Relaxed structures: Pnnm OsAs2(001) on R3m MoS2(0001)

1 cell of OsAs2(001) on 4 of MoS2(0001), with [100] along [10-10]; the film is strained by +2.6% and +1.7% in the plane and −0.9% along its normal. The learned potential PET-MAD placed the film on the substrate, for up to three pairs of terminations. DFT then relaxed up to 6 Å on each side of the interface, with the rest of the substrate held and the rest of the film rigid, and the same atoms of each slab alone.

The interface (30 As, 16 Mo, 15 Os and 32 S atoms), relaxed in r2SCAN+rVV10:
93
Lattice="0 5.5037 0 -6.3551 0 0 0 0 60.48" pbc="T T F"
S -4.768 0.926 7.852
S -1.591 0.926 7.852
S -3.18 3.678 7.852
S -0.002 3.678 7.852
Mo -3.18 0.008 9.406
Mo -0.003 0.008 9.406
Mo -4.769 2.76 9.406
Mo -1.591 2.76 9.406
S -4.768 0.927 10.96
S -1.591 0.927 10.96
S -3.179 3.679 10.96
S -0.002 3.679 10.96
S -3.178 0 13.995
S 0 0 13.995
S -4.766 2.752 13.995
S -1.589 2.752 13.995
Mo -3.178 1.835 15.55
Mo 0 1.835 15.55
Mo -4.766 4.586 15.55
Mo -1.589 4.586 15.55
S -3.178 0 17.105
S 0 0 17.105
S -4.766 2.752 17.105
S -1.589 2.752 17.105
S -3.178 1.835 20.198
S 0 1.835 20.198
S -4.766 4.586 20.198
S -1.589 4.586 20.198
Mo -4.766 0.917 21.752
Mo -1.589 0.917 21.752
Mo -3.178 3.669 21.752
Mo 0 3.669 21.752
S -3.178 1.835 23.307
S 0 1.835 23.307
S -4.766 4.586 23.307
S -1.589 4.586 23.307
S -1.539 0.901 26.348
S -3.189 3.668 26.343
S -4.709 0.914 26.398
S -6.311 3.635 26.378
Mo -1.634 2.751 27.865
Mo -6.302 5.487 27.919
Mo -3.126 5.465 27.928
Mo -4.697 2.744 27.962
S -1.542 0.933 29.4
S -0.034 3.633 29.382
S -4.685 0.802 29.591
S -3.246 3.752 29.645
Os -4.074 5.072 31.685
As -1.778 0.49 31.788
As -6.335 4.113 31.793
As -4.922 1.365 33.107
As -3.227 3.262 33.099
Os -0.889 2.312 33.188
As -1.758 0.49 34.681
As -0.029 4.143 34.683
Os -4.069 5.068 34.666
As -4.918 1.376 36.15
Os -0.891 2.317 36.133
As -3.217 3.257 36.148
As -1.75 0.506 37.654
As -0.033 4.127 37.654
Os -4.068 5.067 37.655
As -4.921 1.379 39.153
Os -0.891 2.318 39.154
As -3.22 3.251 39.153
As -1.75 0.506 40.653
As -0.033 4.127 40.653
Os -4.068 5.067 40.654
As -4.921 1.379 42.152
Os -0.891 2.318 42.153
As -3.22 3.251 42.152
As -1.75 0.506 43.652
As -0.033 4.127 43.652
Os -4.068 5.067 43.653
As -4.921 1.379 45.151
Os -0.891 2.318 45.152
As -3.22 3.251 45.151
As -1.75 0.506 46.651
As -0.033 4.127 46.651
Os -4.068 5.067 46.653
As -4.916 1.373 48.167
Os -0.891 2.316 48.18
As -3.222 3.26 48.168
Os -4.069 5.067 49.65
As -1.746 0.495 49.663
As -0.039 4.134 49.663
As -4.935 1.388 51.229
Os -0.896 2.312 51.181
As -3.208 3.242 51.232
Os -4.071 5.067 52.478
As -1.843 0.456 52.633
As -6.306 4.169 52.625

The strained slab of Pnnm OsAs2(001) alone (30 As and 15 Os atoms), relaxed in r2SCAN+rVV10:
45
Lattice="0 5.5037 0 -6.3551 0 0 0 0 34.56" pbc="T T F"
As -1.769 0.446 6.819
As -6.285 4.169 6.818
Os -4.027 5.059 6.926
As -4.892 1.342 8.248
As -3.16 3.272 8.248
Os -0.849 2.307 8.288
As -1.704 0.493 9.777
As -6.347 4.121 9.777
Os -4.026 5.059 9.81
As -4.88 1.368 11.282
Os -0.849 2.308 11.267
As -3.172 3.245 11.281
As -1.707 0.497 12.781
As -6.345 4.118 12.781
Os -4.024 5.058 12.782
As -4.878 1.371 14.28
Os -0.847 2.31 14.281
As -3.177 3.242 14.28
As -1.707 0.497 15.78
As -6.345 4.118 15.78
Os -4.024 5.058 15.781
As -4.878 1.371 17.279
Os -0.847 2.31 17.28
As -3.177 3.242 17.279
As -1.707 0.497 18.779
As -6.345 4.118 18.779
Os -4.024 5.058 18.78
As -4.878 1.371 20.278
Os -0.847 2.31 20.279
As -3.177 3.242 20.278
As -1.707 0.497 21.778
As -6.345 4.118 21.778
Os -4.024 5.058 21.779
As -4.872 1.364 23.294
Os -0.848 2.307 23.307
As -3.179 3.251 23.295
As -1.702 0.486 24.79
As -6.351 4.125 24.79
Os -4.026 5.058 24.776
Os -0.853 2.304 26.308
As -4.891 1.38 26.356
As -3.165 3.234 26.359
Os -4.028 5.058 27.605
As -1.799 0.448 27.76
As -6.262 4.161 27.752
